Relaxed structures from a DFT study of these cases:
- Al vacancy in Re2Al (I4/mmm)
- interstitial Re in Re2Al (I4/mmm)
- Re on Al's site in Re2Al (I4/mmm)
- interstitial Al in Re2Al (I4/mmm)
- Al on Re's site in Re2Al (I4/mmm)
- Re vacancy in Re2Al (I4/mmm)

They can include metastable forms and reference structures, such as a clean host or a free molecule. Learned potentials proposed many of the starting structures, and made any amorphous part.

A periodic cell (Al72Re143), relaxed in r2SCAN:
215
Lattice="-8.9542 8.9542 -9.5645 -8.9542 -8.9542 -9.5645 -8.9542 8.9542 9.5645" pbc="T T T"
Al -13.441 -1.489 -14.353
Al -13.439 1.492 -14.353
Al -16.416 1.492 -14.349
Re -11.952 -2.975 -12.72
Re -14.925 0 -12.73
Re -11.943 0.003 -12.734
Re -17.907 2.986 -12.729
Re -14.925 2.984 -12.73
Re -11.943 2.982 -12.734
Re -20.893 5.968 -12.73
Re -17.909 5.968 -12.73
Re -14.918 5.975 -12.726
Re -11.952 5.96 -12.72
Re -13.435 -1.486 -11.178
Re -16.417 1.492 -11.186
Re -13.434 1.492 -11.182
Re -19.401 4.476 -11.186
Re -16.416 4.477 -11.183
Re -13.435 4.471 -11.178
Re -13.436 7.457 -11.157
Al -11.941 -2.971 -9.563
Al -8.952 -2.971 -9.563
Al -14.929 0.004 -9.56
Al -11.941 0.006 -9.561
Al -8.952 0.006 -9.561
Al -17.909 2.984 -9.565
Al -14.929 2.981 -9.56
Al -11.941 2.979 -9.561
Al -8.952 2.979 -9.561
Al -20.889 5.964 -9.56
Al -17.912 5.964 -9.56
Al -14.93 5.963 -9.558
Al -11.941 5.956 -9.563
Al -8.952 5.956 -9.563
Al -23.864 8.952 -9.563
Al -20.888 8.952 -9.561
Al -17.914 8.952 -9.561
Al -14.937 8.952 -9.563
Re -7.475 -7.462 -7.975
Re -10.447 -4.49 -7.975
Re -7.471 -4.486 -7.962
Re -13.422 7.471 -7.962
Re -10.447 7.475 -7.975
Re -7.471 7.471 -7.962
Re -13.434 -1.489 -7.941
Re -10.447 -1.489 -7.945
Re -7.459 -1.489 -7.941
Re -16.422 1.492 -7.942
Re -13.436 1.492 -7.936
Re -10.447 1.492 -7.941
Re -7.457 1.492 -7.936
Re -19.401 4.471 -7.942
Re -16.422 4.471 -7.938
Re -13.434 4.474 -7.941
Re -10.447 4.474 -7.945
Re -7.459 4.474 -7.941
Re -22.382 7.459 -7.941
Re -19.401 7.457 -7.936
Re -16.419 7.459 -7.941
Re -22.382 10.447 -7.945
Re -19.401 10.447 -7.941
Re -16.419 10.447 -7.945
Re -10.447 10.447 -7.883
Re -8.946 -5.961 -6.398
Re -11.935 -2.994 -6.414
Re -8.958 -2.994 -6.414
Re -14.931 0 -6.39
Re -11.94 -0.001 -6.4
Re -8.953 -0.001 -6.4
Re -17.916 2.977 -6.387
Re -14.931 2.984 -6.39
Re -11.94 2.986 -6.4
Re -8.953 2.986 -6.4
Re -20.893 5.962 -6.39
Re -17.909 5.962 -6.39
Re -14.923 5.97 -6.408
Re -11.935 5.979 -6.414
Re -8.958 5.979 -6.414
Re -11.947 8.946 -6.398
Re -8.946 8.946 -6.398
Re -23.887 8.958 -6.414
Re -20.894 8.953 -6.4
Re -17.907 8.953 -6.4
Re -14.914 8.958 -6.414
Al -10.447 -4.477 -4.784
Al -7.458 -4.474 -4.783
Al -4.487 -4.48 -4.789
Al -13.428 -1.502 -4.789
Al -10.447 -1.5 -4.789
Al -7.465 -1.502 -4.789
Al -4.458 -1.474 -4.762
Al -16.426 1.492 -4.768
Al -13.435 1.492 -4.777
Al -10.447 1.492 -4.783
Al -7.458 1.492 -4.777
Al -4.467 1.492 -4.768
Al -19.401 4.467 -4.768
Al -16.435 4.458 -4.762
Al -13.428 4.487 -4.789
Al -10.447 4.484 -4.789
Al -7.465 4.487 -4.789
Al -4.458 4.458 -4.762
Al -19.401 7.458 -4.777
Al -16.406 7.465 -4.789
Al -13.435 7.458 -4.783
Al -10.447 7.461 -4.784
Al -7.458 7.458 -4.783
Al -19.401 10.447 -4.783
Al -16.409 10.447 -4.789
Al -13.432 10.447 -4.784
Al -10.447 10.447 -4.785
Re -14.914 -0.013 -3.156
Re -11.936 -0.004 -3.169
Re -8.957 -0.004 -3.169
Re -5.979 -0.013 -3.156
Re -14.914 2.998 -3.156
Re -11.936 2.989 -3.169
Re -8.957 2.989 -3.169
Re -5.979 2.998 -3.156
Re -17.895 5.979 -3.156
Re -14.929 5.964 -3.162
Re -11.939 5.971 -3.166
Re -8.955 5.971 -3.166
Re -5.964 5.964 -3.162
Re -17.905 8.957 -3.169
Re -14.923 8.955 -3.166
Re -11.94 8.953 -3.164
Re -8.953 8.953 -3.164
Re -17.905 11.936 -3.169
Re -14.923 11.939 -3.166
Re -11.94 11.94 -3.164
Re -17.895 14.914 -3.156
Re -14.929 14.929 -3.162
Re -2.961 0.024 -3.097
Re -17.933 2.961 -3.097
Re -2.961 2.961 -3.097
Re -16.381 1.492 -1.653
Re -4.512 1.492 -1.653
Re -19.401 4.512 -1.653
Re -13.425 -1.496 -1.613
Re -10.447 -1.495 -1.618
Re -7.468 -1.496 -1.613
Re -13.414 1.492 -1.621
Re -10.447 1.492 -1.622
Re -7.479 1.492 -1.621
Re -16.411 4.482 -1.592
Re -13.425 4.481 -1.613
Re -10.447 4.48 -1.618
Re -7.468 4.481 -1.613
Re -4.482 4.482 -1.592
Re -19.401 7.479 -1.621
Re -16.412 7.468 -1.613
Re -13.431 7.462 -1.619
Re -10.447 7.463 -1.621
Re -7.462 7.462 -1.619
Re -19.401 10.447 -1.622
Re -16.414 10.447 -1.618
Re -13.431 10.447 -1.621
Re -10.447 10.447 -1.622
Re -19.401 13.414 -1.621
Re -16.412 13.425 -1.613
Re -13.431 13.431 -1.619
Re -16.411 16.411 -1.592
Al -2.932 0.053 -0.06
Al -17.961 2.932 -0.06
Al -2.932 2.932 -0.06
Al -14.91 2.987 0.001
Al -11.933 2.987 0.003
Al -8.96 2.987 0.003
Al -5.983 2.987 0.001
Al -14.918 5.976 0.007
Al -11.935 5.975 0.005
Al -8.958 5.975 0.005
Al -5.976 5.976 0.007
Al -14.918 8.958 0.005
Al -11.938 8.955 -0.001
Al -8.955 8.955 -0.001
Al -14.918 11.935 0.005
Al -11.938 11.938 -0.001
Al -14.918 14.918 0.007
Re -4.464 1.492 1.59
Re -13.428 4.48 1.623
Re -10.447 4.482 1.628
Re -7.465 4.48 1.623
Re -4.468 4.468 1.603
Re -13.426 7.468 1.627
Re -10.447 7.468 1.623
Re -7.468 7.468 1.627
Re -13.425 10.447 1.623
Re -10.447 10.447 1.617
Re -13.426 13.426 1.627
Re -14.933 2.981 3.15
Re -11.94 2.986 3.164
Re -8.953 2.986 3.164
Re -5.96 2.981 3.15
Re -2.993 2.993 3.167
Re -14.924 5.969 3.157
Re -11.939 5.977 3.174
Re -8.954 5.977 3.174
Re -5.969 5.969 3.157
Re -14.916 8.954 3.174
Re -11.931 8.962 3.177
Re -8.962 8.962 3.177
Re -14.916 11.939 3.174
Re -11.931 11.931 3.177
Re -14.924 14.924 3.157
Al -10.447 4.481 4.788
Al -7.452 4.474 4.776
Al -4.481 4.481 4.781
Al -10.447 7.471 4.796
Al -7.48 7.48 4.803
Al -10.447 10.447 4.833
Re -8.978 8.978 6.467
Re -10.447 7.427 7.912
Al -9.007 9.007 9.505

A periodic cell (Al73Re143), relaxed in r2SCAN:
216
Lattice="-8.9542 8.9542 -9.5645 -8.9542 -8.9542 -9.5645 -8.9542 8.9542 9.5645" pbc="T T T"
Al -13.439 -1.485 -14.351
Al -16.429 1.492 -14.359
Al -13.438 1.492 -14.35
Al -13.439 4.47 -14.351
Re -11.953 -2.969 -12.723
Re -14.931 0.003 -12.734
Re -11.945 0.005 -12.73
Re -17.911 2.982 -12.732
Re -14.931 2.982 -12.734
Re -11.945 2.98 -12.73
Re -20.89 5.962 -12.734
Re -17.911 5.962 -12.734
Re -14.928 5.965 -12.735
Re -11.953 5.954 -12.723
Re -13.442 -1.483 -11.179
Re -16.42 1.492 -11.184
Re -13.439 1.492 -11.184
Re -19.401 4.473 -11.184
Re -16.42 4.473 -11.183
Re -13.442 4.468 -11.179
Re -13.453 7.44 -11.166
Al -11.948 -2.966 -9.567
Al -14.931 0.005 -9.559
Al -11.944 0.006 -9.564
Al -17.91 2.983 -9.562
Al -14.931 2.98 -9.559
Al -11.944 2.979 -9.564
Al -20.888 5.962 -9.559
Al -17.913 5.962 -9.559
Al -14.937 5.956 -9.556
Al -11.948 5.951 -9.567
Al -23.859 8.945 -9.567
Al -20.887 8.95 -9.564
Al -17.915 8.95 -9.564
Al -14.942 8.945 -9.567
Al -11.995 8.898 -9.563
Re -10.447 -4.478 -7.98
Re -10.447 7.462 -7.98
Re -7.453 -4.469 -7.942
Re -13.434 -1.488 -7.939
Re -10.447 -1.488 -7.95
Re -7.459 -1.488 -7.939
Re -16.422 1.492 -7.939
Re -13.435 1.492 -7.938
Re -10.447 1.492 -7.945
Re -7.459 1.492 -7.938
Re -19.401 4.472 -7.939
Re -16.421 4.472 -7.935
Re -13.434 4.472 -7.939
Re -10.447 4.473 -7.95
Re -7.459 4.472 -7.939
Re -22.381 7.459 -7.939
Re -19.401 7.459 -7.938
Re -16.421 7.459 -7.939
Re -13.44 7.453 -7.942
Re -7.453 7.453 -7.942
Re -22.382 10.447 -7.95
Re -19.401 10.447 -7.945
Re -16.42 10.447 -7.95
Re -8.967 -5.982 -6.427
Re -11.932 -2.99 -6.41
Re -8.961 -2.99 -6.41
Re -14.928 0.002 -6.391
Re -11.938 0 -6.4
Re -8.955 0 -6.4
Re -17.914 2.979 -6.386
Re -14.928 2.983 -6.391
Re -11.938 2.985 -6.4
Re -8.955 2.985 -6.4
Re -20.891 5.965 -6.391
Re -17.91 5.965 -6.391
Re -14.927 5.966 -6.398
Re -11.932 5.975 -6.41
Re -8.961 5.975 -6.41
Re -23.883 8.961 -6.41
Re -20.893 8.955 -6.4
Re -17.909 8.955 -6.4
Re -14.918 8.961 -6.41
Re -11.926 8.967 -6.427
Re -8.967 8.967 -6.427
Al -10.447 -4.49 -4.794
Al -7.472 -4.487 -4.794
Al -13.424 -1.5 -4.787
Al -10.447 -1.499 -4.786
Al -7.469 -1.5 -4.787
Al -4.473 -1.488 -4.771
Al -16.42 1.492 -4.772
Al -13.43 1.492 -4.776
Al -10.447 1.492 -4.781
Al -7.463 1.492 -4.776
Al -4.473 1.492 -4.772
Al -19.401 4.473 -4.772
Al -16.421 4.473 -4.771
Al -13.424 4.485 -4.787
Al -10.447 4.484 -4.786
Al -7.469 4.485 -4.787
Al -4.473 4.473 -4.771
Al -19.401 7.463 -4.776
Al -16.409 7.469 -4.787
Al -13.421 7.472 -4.794
Al -10.447 7.474 -4.794
Al -7.472 7.472 -4.794
Al -19.401 10.447 -4.781
Al -16.41 10.447 -4.786
Al -13.419 10.447 -4.794
Al -10.447 10.447 -4.792
Al -19.401 13.43 -4.776
Al -16.409 13.424 -4.787
Re -14.908 -0.014 -3.159
Re -11.934 -0.006 -3.166
Re -8.959 -0.006 -3.166
Re -5.985 -0.014 -3.159
Re -14.908 2.999 -3.159
Re -11.934 2.991 -3.166
Re -8.959 2.991 -3.166
Re -5.985 2.999 -3.159
Re -17.894 5.985 -3.159
Re -14.919 5.974 -3.171
Re -11.936 5.977 -3.169
Re -8.957 5.977 -3.169
Re -5.974 5.974 -3.171
Re -17.902 8.959 -3.166
Re -14.916 8.957 -3.169
Re -11.936 8.957 -3.167
Re -8.957 8.957 -3.167
Re -17.902 11.934 -3.166
Re -14.916 11.936 -3.169
Re -11.936 11.936 -3.167
Re -17.894 14.908 -3.159
Re -14.919 14.919 -3.171
Re -3.003 -0.018 -3.139
Re -17.891 3.003 -3.139
Re -3.003 3.003 -3.139
Re -13.422 -1.503 -1.615
Re -10.447 -1.5 -1.619
Re -7.471 -1.503 -1.615
Re -16.386 1.492 -1.646
Re -13.418 1.492 -1.623
Re -10.447 1.492 -1.623
Re -7.476 1.492 -1.623
Re -4.507 1.492 -1.646
Re -19.401 4.507 -1.646
Re -16.394 4.499 -1.601
Re -13.422 4.487 -1.615
Re -10.447 4.485 -1.619
Re -7.471 4.487 -1.615
Re -4.499 4.499 -1.601
Re -19.401 7.476 -1.623
Re -16.406 7.471 -1.615
Re -13.427 7.466 -1.619
Re -10.447 7.466 -1.62
Re -7.466 7.466 -1.619
Re -19.401 10.447 -1.623
Re -16.408 10.447 -1.619
Re -13.427 10.447 -1.62
Re -10.447 10.447 -1.619
Re -19.401 13.418 -1.623
Re -16.406 13.422 -1.615
Re -13.427 13.427 -1.619
Re -16.394 16.394 -1.601
Al -17.853 3.04 0.001
Al -14.905 2.994 -0.002
Al -11.933 2.989 0
Al -8.96 2.989 0
Al -5.988 2.994 -0.002
Al -3.04 3.04 0.001
Al -17.9 5.988 -0.002
Al -14.91 5.983 0.009
Al -11.934 5.977 0.006
Al -8.959 5.977 0.006
Al -5.983 5.983 0.009
Al -17.904 8.96 0
Al -14.916 8.959 0.006
Al -11.937 8.956 0.003
Al -8.956 8.956 0.003
Al -17.904 11.933 0
Al -14.916 11.934 0.006
Al -11.937 11.937 0.003
Al -17.9 14.905 -0.002
Al -14.91 14.91 0.009
Al -17.853 17.853 0.001
Re -1.492 1.492 1.498
Re -16.417 1.492 1.585
Re -4.477 1.492 1.585
Re -13.427 4.48 1.626
Re -10.447 4.48 1.627
Re -7.467 4.48 1.626
Re -4.486 4.486 1.622
Re -13.426 7.467 1.63
Re -10.447 7.467 1.625
Re -7.467 7.467 1.63
Re -13.426 10.447 1.625
Re -10.447 10.447 1.622
Re -13.426 13.426 1.63
Re -2.972 2.972 3.137
Re -14.929 2.978 3.154
Re -11.939 2.983 3.164
Re -8.954 2.983 3.164
Re -5.964 2.978 3.154
Re -14.921 5.972 3.166
Re -11.937 5.974 3.174
Re -8.956 5.974 3.174
Re -5.972 5.972 3.166
Re -14.92 8.956 3.174
Re -11.933 8.96 3.178
Re -8.96 8.96 3.178
Re -14.92 11.937 3.174
Re -11.933 11.933 3.178
Re -14.921 14.921 3.166
Al -4.467 4.467 4.77
Al -10.447 7.466 4.793
Al -7.466 7.466 4.793
Al -10.447 10.447 4.841
Re -8.936 8.936 6.426
Re -10.447 7.432 7.919
Al -10.447 10.447 7.926

A periodic cell (Al71Re145), relaxed in r2SCAN:
216
Lattice="-8.9542 8.9542 -9.5645 -8.9542 -8.9542 -9.5645 -8.9542 8.9542 9.5645" pbc="T T T"
Al -16.426 1.483 -14.361
Al -13.433 -1.49 -14.348
Al -13.433 1.49 -14.348
Re -11.94 -2.982 -12.732
Re -14.929 0 -12.733
Re -11.941 0 -12.729
Re -17.908 2.98 -12.733
Re -14.928 2.98 -12.735
Re -11.94 2.982 -12.732
Re -20.891 5.969 -12.732
Re -17.908 5.968 -12.729
Re -14.926 5.969 -12.732
Re -11.939 5.97 -12.729
Re -13.435 -1.492 -11.186
Re -16.417 1.491 -11.184
Re -13.435 1.492 -11.186
Re -19.4 4.474 -11.186
Re -16.417 4.474 -11.186
Re -13.437 4.471 -11.188
Re -10.464 7.444 -11.152
Al -8.954 -5.916 -9.565
Al -11.945 -2.979 -9.565
Al -8.954 -2.975 -9.565
Al -14.925 0 -9.565
Al -11.943 0 -9.565
Al -8.954 0 -9.565
Al -17.908 2.984 -9.565
Al -14.927 2.982 -9.565
Al -11.945 2.979 -9.565
Al -8.954 2.975 -9.565
Al -11.968 5.941 -9.565
Al -8.954 5.916 -9.565
Al -20.887 5.964 -9.565
Al -17.908 5.966 -9.565
Al -14.93 5.964 -9.565
Re -10.464 7.444 -7.977
Re -10.451 -4.471 -7.946
Re -7.458 -4.471 -7.946
Re -13.435 -1.492 -7.943
Re -10.448 -1.492 -7.945
Re -7.461 -1.492 -7.945
Re -16.417 1.491 -7.945
Re -13.435 1.492 -7.943
Re -10.448 1.492 -7.945
Re -7.461 1.492 -7.945
Re -19.4 4.474 -7.943
Re -16.417 4.474 -7.943
Re -13.437 4.471 -7.941
Re -10.451 4.471 -7.946
Re -7.458 4.471 -7.946
Re -22.379 7.458 -7.946
Re -19.4 7.461 -7.945
Re -16.417 7.461 -7.945
Re -13.438 7.458 -7.946
Re -19.4 10.448 -7.945
Re -16.417 10.448 -7.945
Re -22.379 10.451 -7.946
Re -13.438 10.451 -7.946
Re -8.954 -5.971 -6.411
Re -11.94 -2.982 -6.397
Re -8.954 -2.984 -6.399
Re -14.929 0 -6.397
Re -11.941 0 -6.4
Re -8.954 0 -6.401
Re -17.908 2.98 -6.397
Re -14.928 2.98 -6.394
Re -11.94 2.982 -6.397
Re -8.954 2.984 -6.399
Re -20.891 5.969 -6.397
Re -17.908 5.968 -6.4
Re -14.926 5.969 -6.397
Re -11.939 5.97 -6.4
Re -8.954 5.971 -6.411
Re -23.879 8.954 -6.411
Re -20.892 8.954 -6.399
Re -17.908 8.954 -6.401
Re -14.925 8.954 -6.399
Re -11.938 8.954 -6.411
Re -8.954 8.954 -6.439
Al -10.444 -4.479 -4.783
Al -7.465 -4.479 -4.783
Al -4.477 -4.477 -4.782
Al -13.433 -1.49 -4.781
Al -10.446 -1.491 -4.782
Al -7.463 -1.491 -4.782
Al -4.475 -1.49 -4.781
Al -16.426 1.483 -4.768
Al -13.433 1.49 -4.781
Al -10.446 1.491 -4.782
Al -7.463 1.491 -4.782
Al -4.475 1.49 -4.781
Al -19.398 4.475 -4.781
Al -16.419 4.475 -4.781
Al -13.431 4.477 -4.782
Al -10.444 4.479 -4.783
Al -7.465 4.479 -4.783
Al -4.477 4.477 -4.782
Al -19.4 7.463 -4.782
Al -16.417 7.463 -4.782
Al -13.429 7.465 -4.783
Al -10.437 7.471 -4.796
Al -7.471 7.471 -4.796
Al -19.4 10.446 -4.782
Al -16.417 10.446 -4.782
Al -13.429 10.444 -4.783
Al -10.437 10.437 -4.796
Re -14.925 0 -3.154
Re -11.938 0 -3.166
Re -8.954 0 -3.164
Re -5.97 0 -3.166
Re -2.983 0 -3.154
Re -17.908 2.983 -3.154
Re -14.924 2.985 -3.165
Re -11.937 2.986 -3.167
Re -8.954 2.987 -3.164
Re -5.972 2.986 -3.167
Re -2.985 2.985 -3.165
Re -17.908 5.97 -3.166
Re -14.923 5.972 -3.167
Re -11.935 5.974 -3.17
Re -8.954 5.974 -3.168
Re -5.974 5.974 -3.17
Re -17.908 8.954 -3.164
Re -14.922 8.954 -3.164
Re -11.934 8.954 -3.168
Re -8.954 8.954 -3.167
Re -17.908 11.938 -3.166
Re -14.923 11.937 -3.167
Re -11.935 11.935 -3.17
Re -17.908 14.925 -3.154
Re -14.924 14.924 -3.165
Re -13.425 -1.497 -1.619
Re -10.446 -1.494 -1.62
Re -7.462 -1.494 -1.62
Re -4.484 -1.497 -1.619
Re -16.398 1.51 -1.587
Re -13.425 1.497 -1.619
Re -10.446 1.494 -1.62
Re -7.462 1.494 -1.62
Re -4.484 1.497 -1.619
Re -1.51 1.51 -1.587
Re -19.405 4.484 -1.619
Re -16.412 4.484 -1.619
Re -13.426 4.483 -1.623
Re -10.446 4.481 -1.621
Re -7.463 4.481 -1.621
Re -4.483 4.483 -1.623
Re -19.402 7.462 -1.62
Re -16.415 7.462 -1.62
Re -13.428 7.463 -1.621
Re -10.446 7.463 -1.619
Re -7.463 7.463 -1.619
Re -19.402 10.446 -1.62
Re -16.415 10.446 -1.62
Re -13.428 10.446 -1.621
Re -10.446 10.446 -1.619
Re -19.405 13.425 -1.619
Re -16.412 13.425 -1.619
Re -13.426 13.426 -1.623
Re -16.398 16.398 -1.587
Al -14.87 0 0
Al -11.929 0 0
Al -8.954 0 0
Al -5.979 0 0
Al -3.038 0 0
Re 0 0 0
Al -14.895 3.013 0
Al -11.933 2.99 0
Al -8.954 2.988 0
Al -5.976 2.99 0
Al -3.013 3.013 0
Al -14.918 5.976 0
Al -11.936 5.973 0
Al -8.954 5.97 0
Al -5.973 5.973 0
Al -14.92 8.954 0
Al -11.938 8.954 0
Al -8.954 8.954 0
Al -14.918 11.933 0
Al -11.936 11.936 0
Al -14.895 14.895 0
Re -16.398 1.51 1.587
Re -1.51 1.51 1.587
Re -13.426 4.483 1.623
Re -10.446 4.481 1.621
Re -7.463 4.481 1.621
Re -4.483 4.483 1.623
Re -13.428 7.463 1.621
Re -10.446 7.463 1.619
Re -7.463 7.463 1.619
Re -13.428 10.446 1.621
Re -10.446 10.446 1.619
Re -13.426 13.426 1.623
Re -16.398 16.398 1.587
Re -14.924 2.985 3.165
Re -11.937 2.986 3.167
Re -8.954 2.987 3.164
Re -5.972 2.986 3.167
Re -2.985 2.985 3.165
Re -14.923 5.972 3.167
Re -11.935 5.974 3.17
Re -8.954 5.974 3.168
Re -5.974 5.974 3.17
Re -14.922 8.954 3.164
Re -11.934 8.954 3.168
Re -8.954 8.954 3.167
Re -14.923 11.937 3.167
Re -11.935 11.935 3.17
Re -14.924 14.924 3.165
Al -10.444 4.479 4.783
Al -7.465 4.479 4.783
Al -4.477 4.477 4.782
Al -10.437 7.471 4.796
Al -7.471 7.471 4.796
Al -10.437 10.437 4.796
Re -8.954 8.954 6.439
